Relaxed surfaces of Cu3Al4Si4 (Ibam)

Miller indices refer to the conventional cell with roughly a = 6.0 Å, b = 22.6 Å, c = 4.9 Å. A slab's termination, or an adsorbate's site, needn't be the most stable one. Unless it was free, the lattice is the bulk crystal's, which may come from another functional.

A (010) slab (8 Al, 6 Cu and 8 Si atoms), relaxed in PBEsol:
22
Lattice="4.8724 0 0 0 5.8206 0 0 0 23.5185" pbc="T T F"
Si 2.436 1.26 6.987
Si 0 4.561 6.987
Si 0 0.966 7.918
Si 2.436 4.855 7.918
Cu 1.218 2.91 8.616
Cu 3.654 2.91 8.616
Al 2.436 0.902 9.749
Al 0 4.918 9.749
Al 0 2.004 10.743
Al 2.436 3.816 10.743
Cu 1.218 0 11.759
Cu 3.654 0 11.759
Al 2.436 2.004 12.776
Al 0 3.816 12.776
Al 0 0.902 13.769
Al 2.436 4.918 13.769
Cu 1.218 2.91 14.903
Cu 3.654 2.91 14.903
Si 2.436 0.966 15.6
Si 0 4.855 15.6
Si 0 1.26 16.532
Si 2.436 4.561 16.532

A (130) slab (24 Al, 18 Cu and 24 Si atoms), relaxed in PBEsol with the first 22 atoms held:
66
Lattice="4.8724 0 0 2.4362 14.1663 0 0 0 27.5416" pbc="T T F"
Si 4.872 13.14 11.654
Si 2.436 13.992 11.734
Al 4.872 2.57 11.867
Al 2.436 4.061 12.138
Al 2.436 6.701 12.327
Al 4.872 8.192 12.598
Si 4.872 10.936 12.73
Si 2.436 11.788 12.811
Si 2.436 0.942 13.16
Al 4.872 5.156 13.536
Si 4.872 0.816 14.007
Al 2.436 9.289 14
Cu 1.218 2.937 14.145
Cu 3.654 2.937 14.145
Cu 3.654 7.175 14.524
Cu 6.09 7.175 14.524
Cu 3.654 11.412 14.904
Cu 6.09 11.412 14.904
Al 2.436 5.06 15.048
Si 4.872 13.534 15.041
Al 4.872 9.194 15.512
Si 2.436 13.407 15.888
Si 4.875 9.784 7.245
Al 2.433 13.222 7.228
Si 2.438 10.402 7.279
Al 2.433 0.404 7.478
Al 2.433 3.191 7.698
Al 4.869 4.71 7.934
Si 4.873 7.382 8.197
Si 2.437 8.089 8.203
Si 4.879 11.645 8.74
Al 4.872 1.629 8.778
Al 2.433 5.728 9.346
Si 2.441 11.457 9.443
Cu 3.646 13.583 9.607
Cu 6.098 13.584 9.608
Cu 1.207 3.598 9.926
Cu 3.66 3.598 9.925
Cu 3.652 7.856 10.367
Cu 6.092 7.854 10.365
Al 2.435 1.518 10.459
Si 4.876 9.951 10.477
Al 4.868 5.62 10.885
Si 2.436 9.841 11.264
Si 2.436 2.789 16.335
Si 4.872 3.514 16.368
Al 4.873 6.151 16.422
Al 2.438 7.629 16.664
Al 2.44 10.285 16.904
Al 4.872 11.679 17.138
Si 2.438 0.484 17.213
Si 4.874 1.247 17.318
Si 2.439 4.434 18.162
Al 4.874 8.724 18.188
Cu 1.227 6.509 18.595
Cu 3.648 6.509 18.596
Al 2.438 12.85 18.551
Si 4.875 4.465 18.709
Cu 3.652 10.744 19.109
Cu 6.097 10.743 19.108
Cu 1.226 0.794 19.33
Cu 3.65 0.793 19.331
Al 2.438 8.578 19.35
Al 4.875 12.807 19.761
Si 2.439 2.784 19.934
Si 4.875 2.659 20.245

A (150) slab (24 Al, 18 Cu and 24 Si atoms), relaxed in PBEsol with the first 22 atoms held:
66
Lattice="4.8724 0 0 2.4362 18.3358 0 0 0 24.4314" pbc="T T F"
Si 2.436 11.047 10.611
Al 4.872 6.677 10.664
Si 4.872 15.284 10.836
Cu 1.218 8.958 11.009
Cu 3.654 8.958 11.009
Si 2.436 14.438 10.971
Al 2.436 2.559 11.249
Si 4.872 11.136 11.463
Cu 1.218 4.761 11.701
Cu 3.654 4.761 11.701
Si 2.436 16.721 11.938
Al 2.436 6.963 12.152
Cu 1.218 0.563 12.393
Cu 3.654 0.563 12.393
Si 4.872 13.419 12.43
Si 2.436 12.574 12.565
Al 4.872 2.845 12.737
Si 4.872 16.81 12.79
Al 2.436 9.883 13.123
Al 4.872 8.372 13.233
Al 4.872 5.769 13.71
Al 2.436 4.258 13.82
Si 2.433 6.438 7.293
Al 4.874 2.18 7.373
Si 2.437 10.21 7.41
Si 4.873 10.643 7.415
Cu 1.218 4.355 7.638
Cu 3.649 4.354 7.637
Al 4.875 16.302 8.021
Cu 1.218 0.135 8.126
Cu 3.656 0.135 8.124
Si 4.869 6.388 8.145
Al 2.438 2.301 8.567
Si 2.436 12.292 8.565
Si 4.873 8.754 8.846
Si 2.437 8.271 8.903
Cu 3.665 14.297 8.933
Cu 6.081 14.297 8.934
Si 4.873 12.236 9.206
Al 2.437 16.566 9.153
Al 2.435 5.293 9.636
Al 4.871 3.724 9.78
Al 4.873 1.093 10.161
Al 4.873 18.084 10.273
Si 2.432 15.567 14.108
Al 4.871 11.25 14.179
Cu 3.643 13.48 14.525
Cu 6.097 13.48 14.525
Si 4.872 0.682 14.594
Si 2.435 1.076 14.613
Si 4.869 15.574 14.824
Al 2.44 7.185 14.868
Cu 3.659 9.37 15.213
Cu 6.088 9.37 15.215
Si 4.876 3.125 15.282
Cu 1.217 5.177 15.843
Cu 3.659 5.177 15.843
Al 2.439 11.546 15.873
Si 2.441 3.037 16.088
Si 2.434 16.995 16.061
Si 4.871 17.539 16.172
Al 4.873 7.388 16.339
Al 2.434 14.391 16.746
Al 4.869 13.102 16.829
Al 4.874 10.376 17.227
Al 2.44 9.005 17.409

A (170) slab (32 Al, 24 Cu and 32 Si atoms), relaxed in PBEsol with the first 34 atoms held:
88
Lattice="4.8724 0 0 2.4362 23.2267 0 0 0 26.7333" pbc="T T F"
Al 2.436 7.231 11.276
Si 4.872 21.178 11.301
Si 2.436 20.363 11.564
Al 2.436 10.265 11.79
Cu 3.654 12.51 11.901
Cu 6.09 12.51 11.901
Al 2.436 14.755 12.011
Si 2.436 4.657 12.238
Si 4.872 3.842 12.5
Al 2.436 17.79 12.525
Si 4.872 0.436 12.661
Al 4.872 16.313 12.864
Si 4.872 6.245 13.108
Cu 1.218 8.467 13.225
Cu 3.654 8.467 13.225
Al 4.872 10.775 13.217
Al 4.872 19.351 13.38
Cu 3.654 21.659 13.372
Cu 6.09 21.659 13.372
Si 2.436 0.653 13.489
Al 4.872 13.813 13.733
Si 2.436 6.463 13.936
Si 2.436 3.057 14.097
Al 2.436 12.336 14.072
Si 4.872 2.242 14.359
Al 2.436 15.37 14.586
Cu 3.654 17.615 14.696
Cu 6.09 17.615 14.696
Al 2.436 19.861 14.807
Si 2.436 9.762 15.033
Si 4.872 8.947 15.296
Al 2.436 22.895 15.321
Al 4.872 21.418 15.66
Si 2.436 5.759 16.285
Si 2.436 13.45 7.221
Cu 1.228 11.429 7.945
Cu 3.644 11.43 7.945
Al 4.872 9.247 8.036
Si 4.873 13.45 8.044
Si 4.873 15.81 8.409
Si 2.436 15.164 9.004
Cu 1.218 7.352 9.088
Cu 3.654 7.352 9.088
Al 2.435 9.555 9.159
Al 2.435 5.178 9.28
Si 4.872 22.73 9.523
Al 2.436 12.67 9.783
Si 2.435 22.172 9.796
Si 2.433 18.646 9.865
Al 4.873 11.202 10.156
Al 4.872 5.604 10.347
Si 4.873 1.278 10.421
Cu 1.226 3.342 10.506
Cu 3.646 3.341 10.506
Al 4.872 14.277 10.622
Cu 3.655 16.577 10.567
Cu 6.089 16.574 10.568
Al 4.872 8.605 10.944
Si 4.873 18.722 10.893
Si 2.437 1.343 11.089
Si 4.871 5.555 15.441
Si 4.872 11.417 15.717
Cu 3.655 13.571 16.038
Cu 6.09 13.571 16.039
Al 4.872 15.867 15.988
Cu 1.21 3.55 16.138
Cu 3.661 3.549 16.139
Al 2.435 1.278 16.166
Al 4.872 18.908 16.484
Si 2.438 11.5 16.712
Al 2.436 17.504 16.837
Si 2.436 8.094 16.957
Si 4.874 7.329 17.128
Al 2.436 20.582 17.433
Cu 3.662 22.788 17.455
Cu 6.082 22.788 17.454
Si 2.436 15.01 17.613
Al 4.872 1.834 17.747
Al 4.872 4.815 18.197
Si 4.871 14.372 18.191
Al 2.436 3.56 18.468
Si 4.872 16.733 18.596
Cu 3.646 18.772 18.697
Cu 6.097 18.772 18.698
Al 4.871 20.999 18.815
Al 2.436 0.906 19.29
Si 2.437 16.735 19.391
Al 2.435 22.868 19.682

A (100) slab (32 Al, 24 Cu and 32 Si atoms), relaxed in PBEsol:
88
Lattice="4.8724 0 0 0 22.3119 0 0 0 25.7812" pbc="T T F"
Al 1.275 11.147 7.286
Al 3.715 11.157 7.291
Al 1.095 19.909 7.426
Al 2.196 1.912 8.011
Si 0.036 3.862 7.985
Si 2.871 18.311 8.107
Si 2.476 4.505 8.329
Cu 2.5 9.336 8.55
Cu 0.065 12.986 8.549
Si 2.546 15.902 8.488
Si 0.302 17.752 8.508
Al 3.529 21.073 8.541
Cu 1.239 21.924 8.707
Si 0.136 6.189 8.762
Si 2.54 6.995 8.942
Al 2.5 13.274 8.867
Al 4.619 1.395 9.002
Al 0.063 9.09 8.993
Si 0.102 15.307 9.051
Cu 1.29 11.204 9.922
Cu 3.724 11.197 9.927
Cu 1.421 19.222 10.077
Cu 1.18 3.252 10.17
Cu 3.59 3.254 10.195
Cu 3.86 19.14 10.183
Al 2.397 0.877 10.719
Si 0.038 7.294 10.95
Si 2.549 15.216 10.854
Al 0.109 21.349 10.901
Al 2.495 9.369 11.023
Al 0.081 13.074 11.01
Si 2.473 6.683 11.341
Si 0.107 15.771 11.427
Si 4.846 4.864 11.472
Si 2.593 17.591 11.45
Si 2.4 4.354 11.94
Al 0.064 10.28 11.973
Al 2.522 12.164 11.959
Si 0.203 18.135 11.955
Al 2.553 20.339 12.032
Al 0.039 2.105 12.118
Cu 1.279 0.06 12.916
Cu 3.715 0.06 12.865
Cu 1.265 8.158 12.885
Cu 3.701 8.158 12.896
Cu 1.327 14.269 12.875
Cu 3.763 14.269 12.907
Al 2.476 2.105 13.663
Al 0.116 20.339 13.75
Si 4.836 4.354 13.841
Al 2.5 10.28 13.808
Al 0.086 12.164 13.822
Si 2.639 18.135 13.827
Si 2.41 4.864 14.309
Si 0.157 17.591 14.331
Si 0.037 6.683 14.44
Si 2.543 15.771 14.354
Si 2.475 7.294 14.831
Al 0.059 9.369 14.758
Al 2.517 13.074 14.771
Si 0.113 15.216 14.927
Al 2.545 21.349 14.881
Al 4.833 0.877 15.063
Cu 1.154 3.254 15.586
Cu 3.616 3.252 15.611
Cu 1.423 19.14 15.599
Cu 3.857 19.222 15.704
Cu 1.288 11.197 15.854
Cu 3.726 11.204 15.859
Si 2.538 15.307 16.73
Al 2.183 1.395 16.779
Si 0.104 6.995 16.839
Al 2.499 9.09 16.789
Al 0.063 13.274 16.914
Si 2.572 6.189 17.02
Cu 3.675 21.924 17.074
Cu 0.063 9.336 17.232
Cu 2.501 12.986 17.232
Al 1.093 21.073 17.24
Si 0.109 15.902 17.294
Si 2.738 17.752 17.273
Si 0.039 4.505 17.453
Si 0.435 18.311 17.675
Al 4.632 1.912 17.771
Si 2.473 3.862 17.796
Al 3.531 19.909 18.356
Al 3.712 11.147 18.495
Al 1.278 11.157 18.491
